Relaxed structures from a DFT study of a Si dangling bond (backed by three Si) near the interface of SiO2 on Si0.75Ge0.25(001) strained to Si

They can include metastable forms and reference structures, such as a clean host or a free molecule. Learned potentials proposed many of the starting structures, and made any amorphous part.

A reaction's end (Ge20H7O69Si113, net moment 1 μB), relaxed in r2SCAN:
209
Lattice="10.8886 0 0 0 10.8886 0 0.5327 0.1803 30.2467" pbc="T T T"
O 2.818 8.197 0.145
O 8.334 2.701 0.245
Si 4.406 4.13 0.64
Si 1.663 7.102 0.595
Si 3.942 9.317 0.618
Si 1.302 1.291 0.716
Si 7.252 1.562 0.758
Si 9.448 3.769 0.838
Si 9.154 9.106 0.763
Si 7.487 7.369 0.884
Si 2.811 5.414 1.852
Si 5.571 8.192 1.946
Si 2.839 0.037 1.969
Si 5.688 2.772 2.048
Si 8.335 5.496 2.006
Si 0.107 8.198 1.971
Si 8.287 10.849 2.098
Si 0.052 2.601 2.181
Si 4.224 1.404 3.324
Si 1.504 4.066 3.323
Si 4.201 6.769 3.268
Si 1.48 9.553 3.343
Si 7.001 4.133 3.417
Si 9.712 6.804 3.384
Si 6.855 9.539 3.404
Si 9.615 1.272 3.522
Si 2.882 2.756 4.71
Ge 5.537 5.443 4.75
Si 2.874 8.172 4.66
Si 8.301 8.182 4.708
Si 8.318 2.745 4.792
Ge 0.154 5.408 4.769
Ge 0.129 10.816 4.841
Ge 5.516 10.911 4.788
Ge 1.545 6.833 6.14
Ge 6.95 6.837 6.147
Si 4.161 9.501 6.14
Ge 1.524 1.392 6.15
Ge 6.936 1.402 6.185
Si 4.194 4.074 6.16
Si 9.669 4.058 6.183
Si 9.613 9.472 6.19
Si 2.876 5.443 7.547
Si 8.308 5.427 7.523
Si 5.549 8.192 7.528
Si 11.007 8.15 7.534
Si 2.849 10.871 7.532
Si 0.132 2.722 7.56
Si 5.552 2.754 7.553
Si 8.299 10.879 7.551
Si 4.188 1.378 8.874
Si 9.643 1.366 8.919
Si 1.518 4.066 8.897
Si 6.953 4.081 8.902
Si 4.212 6.828 8.913
Si 9.655 6.788 8.884
Si 1.481 9.512 8.889
Si 6.92 9.53 8.898
Si 8.298 8.158 10.224
Si 2.885 2.736 10.274
Si 8.303 2.743 10.293
Ge 5.578 5.437 10.294
Ge 11.006 5.4 10.274
Si 2.853 8.197 10.276
Ge 5.528 10.907 10.271
Ge 10.999 10.857 10.299
Si 9.598 9.47 11.648
Ge 1.536 1.369 11.684
Ge 6.894 1.414 11.704
Si 4.221 4.066 11.697
Si 9.658 4.06 11.707
Ge 1.516 6.79 11.675
Ge 6.98 6.829 11.702
Si 4.167 9.565 11.685
Si 10.939 8.1 13.01
Si 5.557 8.234 13
Si 8.226 10.822 12.988
Si 11.04 2.716 13.052
Si 2.912 5.43 13.07
Si 8.337 5.428 13.101
Si 2.861 10.902 13.138
Si 5.539 2.78 13.164
Si 9.607 1.287 14.255
Si 1.42 9.428 14.317
Si 1.555 4.056 14.412
Si 4.267 6.885 14.373
Si 6.88 9.527 14.429
Si 6.978 4.133 14.508
Si 9.65 6.797 14.502
Si 4.186 1.418 14.562
Si 10.898 10.749 15.589
Si 8.375 2.649 15.708
Si 2.805 8.158 15.703
Ge 11.091 5.409 15.824
Ge 5.768 5.739 15.843
Si 8.274 8.22 15.802
Si 3.026 2.972 15.946
Ge 5.58 10.916 15.907
O 1.076 0.886 16.3
Si 10.08 3.613 16.988
Si 4.207 4.601 17.084
Si 1.816 6.575 17.127
Si 3.956 9.614 17.095
Si 9.419 9.755 17.098
Si 7.299 1.159 17.156
Si 0.815 2.002 17.447
O 2.321 2.622 17.448
Ge 6.936 7.184 17.493
O 3.028 5.605 17.655
O 8.37 10.903 17.655
H 3.026 10.539 17.801
O 5.015 3.975 18.35
H 9.655 3.977 18.351
O 1.109 7.22 18.445
O 9.995 8.969 18.42
O 6.801 2.006 18.46
Si 5.343 8.572 18.611
O 11.211 1.204 18.767
Si 6.321 3.41 19.108
O 7.549 4.477 19.133
O 9.593 6.417 19.18
Si 10.632 7.674 19.171
Si 8.009 6.031 19.362
O 5.94 9.866 19.453
O 4.761 7.542 19.759
Si 10.924 1.24 20.354
O 5.851 3.132 20.614
O 9.333 1.188 20.712
O 11.031 8.138 20.668
O 0.675 2.611 20.89
O 7.735 6.341 20.945
Si 5.638 10.429 20.949
O 4.648 0.813 21.005
O 0.698 10.78 20.978
O 3.261 2.994 21.24
Si 4.562 7.69 21.366
Si 4.718 2.365 21.467
O 1.589 4.982 21.628
Si 10.923 9.443 21.619
O 7.035 10.915 21.574
O 3.038 7.282 21.716
Si 8.592 0.271 21.839
Si 1.782 3.362 21.789
O 4.923 9.222 21.772
O 9.343 9.725 21.868
O 5.524 6.703 22.2
Si 7.019 6.129 22.387
Si 2.335 6.086 22.546
O 6.981 4.573 22.849
O 5.214 2.542 23.001
O 0.769 9.166 23.021
O 8.743 0.992 23.27
O 1.518 2.839 23.292
O 3.481 5.261 23.34
O 7.738 6.975 23.564
O 1.353 6.7 23.664
Si 6.206 3.528 23.825
H 1.969 3.251 24.037
Si 0.673 8.063 24.194
O 10.04 7.719 24.526
Si 8.087 1.242 24.717
O 7.229 2.613 24.671
O 5.342 4.385 24.895
Si 3.918 5.137 24.881
Si 8.572 7.241 24.923
O 7.139 10.862 25.114
O 2.744 4.222 25.539
O 1.383 8.627 25.512
O 4.037 6.589 25.565
O 9.315 1.442 25.752
O 8.652 5.856 25.778
O 7.937 8.442 25.807
O 5.415 8.857 25.933
Si 6.853 9.605 26.106
H 2.833 10.616 26.108
O 0.75 2.715 26.395
Si 4.542 7.682 26.651
Si 2.147 9.45 26.673
Si 2.035 3.584 26.845
Si 10.145 2.253 26.871
O 9.333 3.625 27.202
Si 8.955 5.208 27.233
O 3.25 8.414 27.304
O 3.123 2.636 27.568
O 6.913 10.226 27.61
O 5.296 4.182 27.655
O 5.429 6.863 27.748
O 1.649 4.796 27.831
O 1.074 9.964 27.774
O 10.203 6.029 27.895
O 5.372 1.474 27.975
O 10.346 1.21 28.105
O 7.617 5.376 28.126
Si 4.572 2.849 28.25
H 8.61 8.214 28.18
Si 6.025 5.473 28.342
H 8.074 7.814 28.5
Si 6.154 0.252 28.708
Si 0.584 5.543 28.784
Si 11.029 10.794 28.803
O 9.927 9.782 29.44
O 1.374 6.752 29.511
O 5.111 10.201 29.523
O 7.228 0.939 29.695
O 4.425 3.145 29.837
O 10.905 4.475 29.847
O 5.74 5.408 29.943
H 2.363 2.443 30.002
O 0.997 0.37 30.085

A reaction's end (Ge20H7O69Si113, net moment 1 μB), relaxed in r2SCAN under constraints:
209
Lattice="10.8886 0 0 0 10.8886 0 0.5327 0.1803 30.2467" pbc="T T T"
O 2.82 8.2 0.156
O 8.332 2.706 0.252
Si 4.413 4.118 0.632
Si 1.662 7.103 0.597
Si 3.942 9.323 0.629
Si 1.301 1.301 0.718
Si 7.255 1.562 0.766
Si 9.445 3.779 0.84
Si 7.457 7.385 0.779
Si 9.151 9.117 0.773
Si 2.819 5.415 1.845
Si 2.837 0.046 1.973
Si 8.328 5.526 1.974
Si 0.106 8.205 1.974
Si 5.582 8.21 1.952
Si 5.689 2.772 2.053
Si 8.291 10.857 2.115
Si 0.046 2.609 2.185
Si 4.223 1.408 3.329
Si 1.505 4.073 3.319
Si 4.206 6.777 3.262
Si 1.479 9.559 3.346
Si 7.005 4.152 3.401
Si 9.707 6.808 3.381
Si 6.851 9.554 3.42
Si 9.616 1.283 3.532
Si 2.88 2.764 4.712
Ge 5.537 5.449 4.745
Si 2.875 8.175 4.657
Si 8.301 8.189 4.714
Ge 5.511 0.028 4.798
Si 8.314 2.761 4.788
Ge 0.147 5.413 4.764
Ge 0.13 10.822 4.845
Ge 1.54 6.838 6.133
Ge 6.948 6.841 6.148
Si 4.157 9.502 6.145
Ge 1.524 1.399 6.153
Ge 6.934 1.414 6.183
Si 4.194 4.081 6.159
Si 9.667 4.064 6.184
Si 9.614 9.479 6.194
Si 2.873 5.449 7.543
Si 8.306 5.432 7.525
Si 5.547 8.196 7.53
Si 11.007 8.155 7.535
Si 2.847 10.875 7.535
Si 8.296 10.888 7.549
Si 11.019 2.727 7.56
Si 5.55 2.76 7.554
Si 4.187 1.382 8.875
Si 9.641 1.371 8.919
Si 1.517 4.071 8.896
Si 6.951 4.086 8.903
Si 4.208 6.832 8.912
Si 9.654 6.793 8.885
Si 1.479 9.516 8.891
Si 6.919 9.536 8.897
Si 8.296 8.163 10.223
Si 2.883 2.74 10.273
Si 8.301 2.747 10.294
Ge 5.574 5.44 10.294
Ge 11.005 5.404 10.274
Si 2.852 8.201 10.277
Ge 5.526 10.911 10.272
Ge 10.996 10.861 10.3
Si 9.596 9.473 11.649
Ge 1.534 1.372 11.683
Ge 6.892 1.417 11.705
Si 4.22 4.069 11.697
Si 9.657 4.064 11.707
Ge 1.514 6.793 11.675
Ge 6.978 6.832 11.7
Si 4.166 9.568 11.685
Si 10.936 8.103 13.009
Si 5.556 8.236 12.999
Si 8.224 10.824 12.989
Si 11.038 2.718 13.052
Si 2.91 5.432 13.07
Si 8.335 5.431 13.1
Si 2.858 10.904 13.137
Si 5.537 2.782 13.164
Si 9.605 1.289 14.255
Si 1.418 9.43 14.316
Si 1.554 4.057 14.411
Si 4.267 6.886 14.373
Si 6.878 9.528 14.43
Si 6.976 4.134 14.507
Si 9.647 6.799 14.502
Si 4.184 1.419 14.563
Si 10.896 10.75 15.589
Si 8.372 2.65 15.707
Si 2.804 8.158 15.701
Ge 11.089 5.41 15.821
Ge 5.767 5.739 15.843
Si 8.27 8.219 15.804
Si 3.024 2.973 15.946
Ge 5.577 10.916 15.907
O 1.074 0.886 16.3
Si 10.077 3.615 16.985
Si 4.206 4.601 17.084
Si 1.814 6.575 17.124
Si 3.953 9.612 17.096
Si 9.417 9.755 17.098
Si 7.296 1.159 17.155
Si 0.812 2.004 17.445
O 2.319 2.624 17.448
Ge 6.934 7.182 17.495
O 3.027 5.606 17.652
O 8.367 10.903 17.654
H 3.023 10.537 17.801
H 9.653 3.979 18.349
O 5.013 3.975 18.352
O 1.107 7.22 18.44
O 9.992 8.968 18.42
O 6.796 2.005 18.459
Si 5.337 8.567 18.612
O 11.203 1.209 18.765
Si 6.317 3.407 19.11
O 7.547 4.473 19.135
O 9.591 6.416 19.178
Si 10.631 7.673 19.169
Si 8.008 6.027 19.363
O 5.934 9.861 19.454
O 4.756 7.537 19.76
Si 10.922 1.24 20.353
O 5.848 3.124 20.614
O 9.332 1.187 20.718
O 11.035 8.135 20.665
O 0.675 2.609 20.892
O 7.738 6.334 20.947
O 4.647 0.804 21.013
Si 5.637 10.42 20.952
O 0.699 10.778 20.969
O 3.26 2.986 21.245
Si 4.562 7.679 21.368
Si 4.717 2.357 21.47
O 1.587 4.978 21.627
Si 10.929 9.442 21.613
O 7.036 10.906 21.571
O 3.037 7.278 21.723
Si 8.592 0.263 21.84
Si 1.78 3.359 21.792
O 4.929 9.21 21.776
O 9.348 9.72 21.864
O 5.522 6.684 22.195
Si 7.02 6.117 22.388
Si 2.327 6.083 22.55
O 6.992 4.56 22.851
O 5.215 2.537 23.004
O 0.781 9.169 23.013
O 8.736 0.976 23.274
O 1.515 2.838 23.296
O 3.471 5.257 23.345
O 7.732 6.968 23.566
O 1.335 6.697 23.66
Si 6.212 3.518 23.828
H 1.968 3.249 24.04
Si 0.667 8.069 24.188
O 10.025 7.755 24.51
Si 8.09 1.226 24.726
O 7.224 2.592 24.679
O 5.35 4.387 24.889
Si 3.924 5.134 24.882
Si 8.576 7.23 24.919
O 7.16 10.839 25.142
O 2.758 4.216 25.548
O 1.38 8.623 25.509
O 4.042 6.59 25.559
O 9.328 1.435 25.747
O 8.699 5.834 25.748
O 7.916 8.394 25.837
O 5.407 8.861 25.955
Si 6.858 9.583 26.133
H 2.828 10.608 26.117
O 0.761 2.711 26.392
Si 4.535 7.676 26.658
Si 2.139 9.44 26.676
Si 2.049 3.572 26.85
Si 10.157 2.247 26.865
O 9.34 3.613 27.196
Si 8.969 5.196 27.214
O 3.237 8.4 27.308
O 3.132 2.615 27.568
O 5.297 4.169 27.648
O 6.93 10.193 27.641
O 1.666 4.782 27.842
O 5.414 6.851 27.753
O 1.065 9.951 27.778
O 10.213 6.008 27.893
O 5.392 1.461 27.969
O 10.356 1.212 28.103
O 7.615 5.372 28.075
H 8.878 8.128 28.074
Si 4.583 2.831 28.245
Si 6.028 5.462 28.329
Si 6.164 0.241 28.718
Si 0.595 5.532 28.787
Si 11.032 10.796 28.804
O 1.376 6.748 29.512
O 9.92 9.806 29.454
O 5.108 10.205 29.532
H 7.698 7.329 29.592
O 7.232 0.934 29.707
O 4.437 3.126 29.833
O 10.915 4.467 29.852
O 5.761 5.383 29.934
H 2.361 2.46 30.012
O 1.013 0.374 30.078

A reaction's end (Ge20H7O69Si113, net moment 1 μB), relaxed in r2SCAN:
209
Lattice="10.8886 0 0 0 10.8886 0 0.5327 0.1803 30.2467" pbc="T T T"
O 2.8 8.216 0.144
O 8.329 2.73 0.238
H 7.402 9.149 0.332
Si 4.401 4.133 0.634
Si 1.642 7.124 0.587
Si 3.925 9.332 0.627
Si 1.292 1.299 0.719
Si 9.069 9.172 0.7
Si 7.24 1.6 0.753
Si 9.444 3.788 0.844
Si 7.421 7.392 0.76
Si 2.802 5.429 1.84
Si 5.555 8.205 1.941
Si 2.823 0.045 1.975
Si 8.316 5.499 1.996
Si 0.067 8.213 1.952
Si 5.675 2.788 2.055
Si 8.28 10.895 2.097
Si 0.047 2.611 2.184
Si 4.218 1.406 3.321
Si 1.505 4.074 3.314
Si 4.202 6.769 3.263
Si 1.462 9.547 3.334
Si 7.004 4.134 3.419
Si 9.697 6.808 3.367
Si 6.871 9.537 3.383
Si 9.619 1.283 3.531
Si 2.879 2.76 4.71
Ge 5.535 5.441 4.749
Si 2.866 8.169 4.652
Si 8.301 8.185 4.71
Si 8.31 2.745 4.801
Ge 0.142 5.412 4.754
Ge 0.129 10.814 4.843
Ge 5.517 10.903 4.771
Ge 1.523 1.394 6.149
Ge 1.536 6.83 6.129
Ge 6.946 6.839 6.145
Si 4.159 9.499 6.131
Ge 6.929 1.391 6.183
Si 4.192 4.075 6.16
Si 9.666 4.061 6.18
Si 9.612 9.473 6.192
Si 2.87 5.443 7.543
Si 8.305 5.429 7.522
Si 11.006 8.149 7.533
Si 5.544 8.193 7.527
Si 2.85 10.871 7.528
Si 5.548 2.749 7.551
Si 11.018 2.724 7.557
Si 8.295 10.877 7.554
Si 4.185 1.377 8.874
Si 9.64 1.368 8.917
Si 1.515 4.066 8.896
Si 6.951 4.079 8.899
Si 4.206 6.829 8.91
Si 9.653 6.788 8.884
Si 1.482 9.512 8.886
Si 6.916 9.528 8.9
Si 8.296 8.157 10.224
Si 2.883 2.735 10.274
Si 8.301 2.743 10.294
Ge 5.574 5.435 10.291
Ge 11.004 5.4 10.275
Si 2.851 8.198 10.277
Ge 5.525 10.906 10.273
Ge 10.998 10.857 10.296
Si 9.597 9.47 11.647
Ge 1.534 1.368 11.684
Ge 6.892 1.413 11.705
Si 4.22 4.065 11.696
Si 9.656 4.06 11.708
Ge 1.514 6.79 11.676
Ge 6.977 6.826 11.701
Si 4.166 9.564 11.687
Si 10.937 8.101 13.011
Si 5.557 8.233 13.001
Si 8.225 10.82 12.989
Si 11.04 2.715 13.053
Si 2.912 5.43 13.072
Si 8.335 5.428 13.101
Si 2.859 10.901 13.139
Si 5.537 2.78 13.165
Si 9.606 1.285 14.255
Si 1.419 9.428 14.319
Si 1.556 4.055 14.413
Si 4.269 6.883 14.377
Si 6.88 9.525 14.433
Si 6.977 4.132 14.509
Si 9.647 6.798 14.503
Si 4.185 1.417 14.565
Si 10.897 10.749 15.591
Si 8.375 2.648 15.706
Si 2.806 8.156 15.705
Ge 11.091 5.409 15.822
Ge 5.771 5.739 15.849
Si 8.273 8.218 15.809
Si 3.026 2.972 15.95
Ge 5.58 10.916 15.91
O 1.073 0.89 16.299
Si 10.077 3.616 16.987
Si 4.209 4.601 17.089
Si 1.815 6.574 17.127
Si 3.956 9.611 17.098
Si 9.419 9.756 17.102
Si 7.299 1.161 17.158
Si 0.811 2.004 17.447
O 2.319 2.622 17.45
Ge 6.939 7.182 17.506
O 3.028 5.604 17.656
O 8.369 10.904 17.657
H 3.025 10.537 17.802
H 9.644 3.984 18.346
O 5.018 3.979 18.358
O 1.107 7.218 18.443
O 9.995 8.969 18.424
O 6.806 2.013 18.461
Si 5.34 8.569 18.617
O 11.205 1.205 18.765
Si 6.322 3.412 19.117
O 7.548 4.481 19.157
O 9.594 6.42 19.195
Si 10.635 7.676 19.176
Si 8.011 6.034 19.387
O 5.936 9.862 19.46
O 4.757 7.538 19.764
Si 10.924 1.242 20.353
O 5.849 3.122 20.619
O 9.334 1.186 20.717
O 11.044 8.143 20.669
O 0.673 2.615 20.887
O 4.65 0.802 21.021
O 7.75 6.343 20.975
Si 5.641 10.419 20.959
O 0.705 10.785 20.976
O 3.259 2.983 21.244
Si 4.563 7.678 21.372
Si 4.717 2.357 21.474
O 1.59 4.98 21.624
Si 10.937 9.447 21.62
O 7.041 10.904 21.577
O 3.038 7.28 21.726
Si 8.597 0.265 21.844
Si 1.78 3.36 21.789
O 4.935 9.207 21.782
O 9.356 9.724 21.873
O 5.519 6.678 22.197
Si 7.018 6.124 22.412
Si 2.329 6.083 22.55
O 6.998 4.564 22.869
O 5.212 2.542 23.007
O 0.792 9.171 23.018
O 8.743 0.987 23.274
O 1.511 2.839 23.291
O 3.473 5.253 23.343
O 7.697 6.985 23.606
O 1.338 6.696 23.662
Si 6.211 3.516 23.835
H 1.966 3.245 24.037
Si 0.664 8.066 24.187
O 10.017 7.752 24.483
Si 8.097 1.223 24.728
O 7.213 2.578 24.686
O 5.348 4.385 24.896
Si 3.923 5.135 24.881
Si 8.58 7.233 24.94
O 7.195 10.814 25.143
O 2.755 4.221 25.547
O 4.044 6.594 25.55
O 1.357 8.612 25.522
O 8.716 5.826 25.748
O 9.327 1.446 25.753
O 7.966 8.383 25.913
O 5.449 8.842 25.936
H 2.853 10.595 26.015
Si 6.89 9.574 26.151
O 0.759 2.71 26.376
Si 4.551 7.68 26.642
Si 2.165 9.459 26.637
Si 2.031 3.587 26.845
Si 10.16 2.253 26.87
O 9.358 3.625 27.215
Si 8.964 5.202 27.223
O 3.263 8.429 27.28
O 3.105 2.639 27.586
O 6.923 10.205 27.65
O 5.278 4.173 27.651
O 1.616 4.804 27.813
O 5.406 6.853 27.752
O 1.137 10.023 27.753
O 10.172 6.048 27.925
O 5.357 1.461 27.962
O 10.362 1.217 28.106
O 7.598 5.369 28.062
Si 4.563 2.837 28.251
Si 6.015 5.463 28.327
Si 6.151 0.258 28.719
Si 0.572 5.557 28.786
Si 11.057 10.798 28.786
O 9.974 9.745 29.379
O 1.378 6.766 29.493
O 5.103 10.223 29.543
H 7.77 7.292 29.568
O 7.213 0.991 29.686
O 4.43 3.134 29.84
O 10.918 4.494 29.866
O 5.756 5.393 29.934
H 2.356 2.446 30.003
O 0.981 0.375 30.097

A reaction's end (Ge20H7O69Si113, net moment 1 μB), relaxed in r2SCAN:
209
Lattice="10.8886 0 0 0 10.8886 0 0.5327 0.1803 30.2467" pbc="T T T"
O 2.817 8.197 0.145
O 8.334 2.701 0.245
Si 4.405 4.13 0.64
Si 1.662 7.102 0.596
Si 3.941 9.317 0.618
Si 1.302 1.291 0.716
Si 7.251 1.562 0.758
Si 9.447 3.769 0.838
Si 9.154 9.106 0.763
Si 7.486 7.369 0.885
Si 2.81 5.415 1.852
Si 5.57 8.193 1.947
Si 2.839 0.038 1.969
Si 5.687 2.772 2.048
Si 8.335 5.496 2.006
Si 0.106 8.198 1.971
Si 8.287 10.85 2.099
Si 0.051 2.601 2.181
Si 4.223 1.404 3.324
Si 1.504 4.066 3.323
Si 4.2 6.769 3.268
Si 1.479 9.553 3.343
Si 7 4.133 3.417
Si 9.712 6.804 3.384
Si 6.854 9.539 3.404
Si 9.614 1.272 3.522
Si 2.882 2.757 4.71
Ge 5.536 5.444 4.75
Si 2.874 8.172 4.66
Si 8.301 8.182 4.709
Si 8.318 2.745 4.793
Ge 0.154 5.409 4.769
Ge 0.129 10.816 4.841
Ge 5.516 10.911 4.788
Ge 1.545 6.833 6.14
Ge 6.95 6.838 6.147
Si 4.161 9.501 6.141
Ge 1.524 1.393 6.15
Ge 6.935 1.403 6.186
Si 4.194 4.074 6.161
Si 9.669 4.058 6.183
Si 9.613 9.472 6.191
Si 2.876 5.444 7.547
Si 8.308 5.427 7.523
Si 5.549 8.193 7.528
Si 11.007 8.151 7.534
Si 2.849 10.871 7.532
Si 0.132 2.723 7.56
Si 5.552 2.754 7.554
Si 8.299 10.88 7.551
Si 4.188 1.378 8.874
Si 9.643 1.367 8.919
Si 1.518 4.066 8.897
Si 6.953 4.082 8.902
Si 4.212 6.829 8.913
Si 9.655 6.788 8.884
Si 1.481 9.512 8.889
Si 6.92 9.531 8.898
Si 8.299 8.159 10.224
Si 2.886 2.736 10.274
Si 8.304 2.744 10.294
Ge 5.578 5.437 10.295
Ge 11.006 5.4 10.274
Si 2.854 8.198 10.276
Ge 5.528 10.907 10.272
Ge 11 10.857 10.299
Si 9.599 9.47 11.649
Ge 1.536 1.37 11.684
Ge 6.894 1.414 11.704
Si 4.222 4.067 11.697
Si 9.658 4.061 11.707
Ge 1.516 6.79 11.675
Ge 6.981 6.829 11.702
Si 4.168 9.565 11.685
Si 10.939 8.101 13.01
Si 5.558 8.234 13
Si 8.227 10.822 12.988
Si 11.041 2.716 13.053
Si 2.913 5.43 13.071
Si 8.338 5.428 13.101
Si 2.861 10.902 13.138
Si 5.54 2.781 13.164
Si 9.607 1.287 14.255
Si 1.42 9.429 14.318
Si 1.556 4.056 14.412
Si 4.268 6.885 14.374
Si 6.881 9.527 14.429
Si 6.979 4.133 14.508
Si 9.65 6.797 14.503
Si 4.186 1.419 14.562
Si 10.899 10.75 15.589
Si 8.376 2.65 15.707
Si 2.806 8.158 15.704
Ge 11.092 5.41 15.824
Ge 5.769 5.739 15.843
Si 8.274 8.22 15.803
Si 3.027 2.972 15.946
Ge 5.581 10.917 15.906
O 1.077 0.886 16.3
Si 10.081 3.613 16.988
Si 4.208 4.602 17.084
Si 1.816 6.575 17.128
Si 3.957 9.614 17.095
Si 9.42 9.755 17.098
Si 7.3 1.159 17.156
Si 0.815 2.002 17.447
O 2.322 2.622 17.448
Ge 6.937 7.184 17.494
O 3.029 5.605 17.655
O 8.371 10.903 17.655
H 3.027 10.54 17.801
O 5.016 3.975 18.351
H 9.655 3.977 18.352
O 1.11 7.22 18.446
O 9.996 8.969 18.421
O 6.802 2.007 18.459
Si 5.343 8.573 18.61
O 11.211 1.204 18.768
Si 6.322 3.41 19.108
O 7.55 4.477 19.133
O 9.593 6.418 19.18
Si 10.633 7.674 19.171
Si 8.01 6.031 19.362
O 5.942 9.865 19.454
O 4.761 7.543 19.759
Si 10.925 1.239 20.355
O 5.854 3.131 20.614
O 9.334 1.187 20.713
O 11.031 8.137 20.669
O 0.677 2.609 20.892
O 7.735 6.341 20.945
Si 5.639 10.428 20.949
O 4.649 0.812 21.005
O 0.698 10.778 20.978
O 3.264 2.995 21.236
Si 4.561 7.689 21.365
Si 4.72 2.364 21.465
O 1.589 4.98 21.629
Si 10.924 9.442 21.62
O 7.036 10.914 21.575
O 3.037 7.282 21.716
Si 8.593 0.27 21.84
Si 1.785 3.36 21.789
O 4.923 9.221 21.772
O 9.344 9.724 21.869
O 5.523 6.702 22.198
Si 7.018 6.129 22.388
Si 2.335 6.085 22.546
O 6.98 4.573 22.85
O 5.213 2.542 23
O 0.77 9.165 23.022
O 8.743 0.992 23.27
O 1.53 2.834 23.292
O 3.482 5.261 23.339
O 7.735 6.975 23.565
O 1.353 6.698 23.665
Si 6.205 3.528 23.825
H 1.965 3.261 24.038
Si 0.672 8.062 24.194
O 10.038 7.718 24.523
Si 8.087 1.242 24.717
O 7.229 2.612 24.671
O 5.341 4.384 24.895
Si 3.918 5.137 24.881
Si 8.571 7.241 24.923
O 7.139 10.862 25.114
O 2.742 4.224 25.539
O 1.38 8.624 25.514
O 4.038 6.589 25.564
O 9.314 1.442 25.753
O 8.652 5.856 25.778
O 7.936 8.442 25.808
O 5.415 8.857 25.933
Si 6.853 9.605 26.106
H 2.831 10.613 26.105
O 0.748 2.716 26.394
Si 4.542 7.682 26.651
Si 2.146 9.448 26.673
Si 2.035 3.584 26.845
Si 10.144 2.254 26.871
O 9.332 3.625 27.203
Si 8.955 5.208 27.233
O 3.25 8.414 27.303
O 3.123 2.636 27.566
O 6.912 10.226 27.61
O 5.296 4.182 27.654
O 5.428 6.863 27.748
O 1.649 4.795 27.832
O 1.074 9.964 27.775
O 10.203 6.028 27.894
O 5.372 1.474 27.975
O 10.346 1.21 28.105
O 7.617 5.377 28.126
Si 4.571 2.849 28.249
H 8.615 8.222 28.191
Si 6.024 5.473 28.341
H 8.073 7.812 28.486
Si 6.154 0.252 28.708
Si 0.583 5.543 28.785
Si 11.029 10.794 28.803
O 9.927 9.782 29.44
O 1.374 6.752 29.511
O 5.11 10.202 29.523
O 7.227 0.939 29.695
O 4.423 3.146 29.836
O 10.904 4.475 29.848
O 5.739 5.408 29.943
H 2.363 2.442 30.002
O 0.996 0.37 30.085
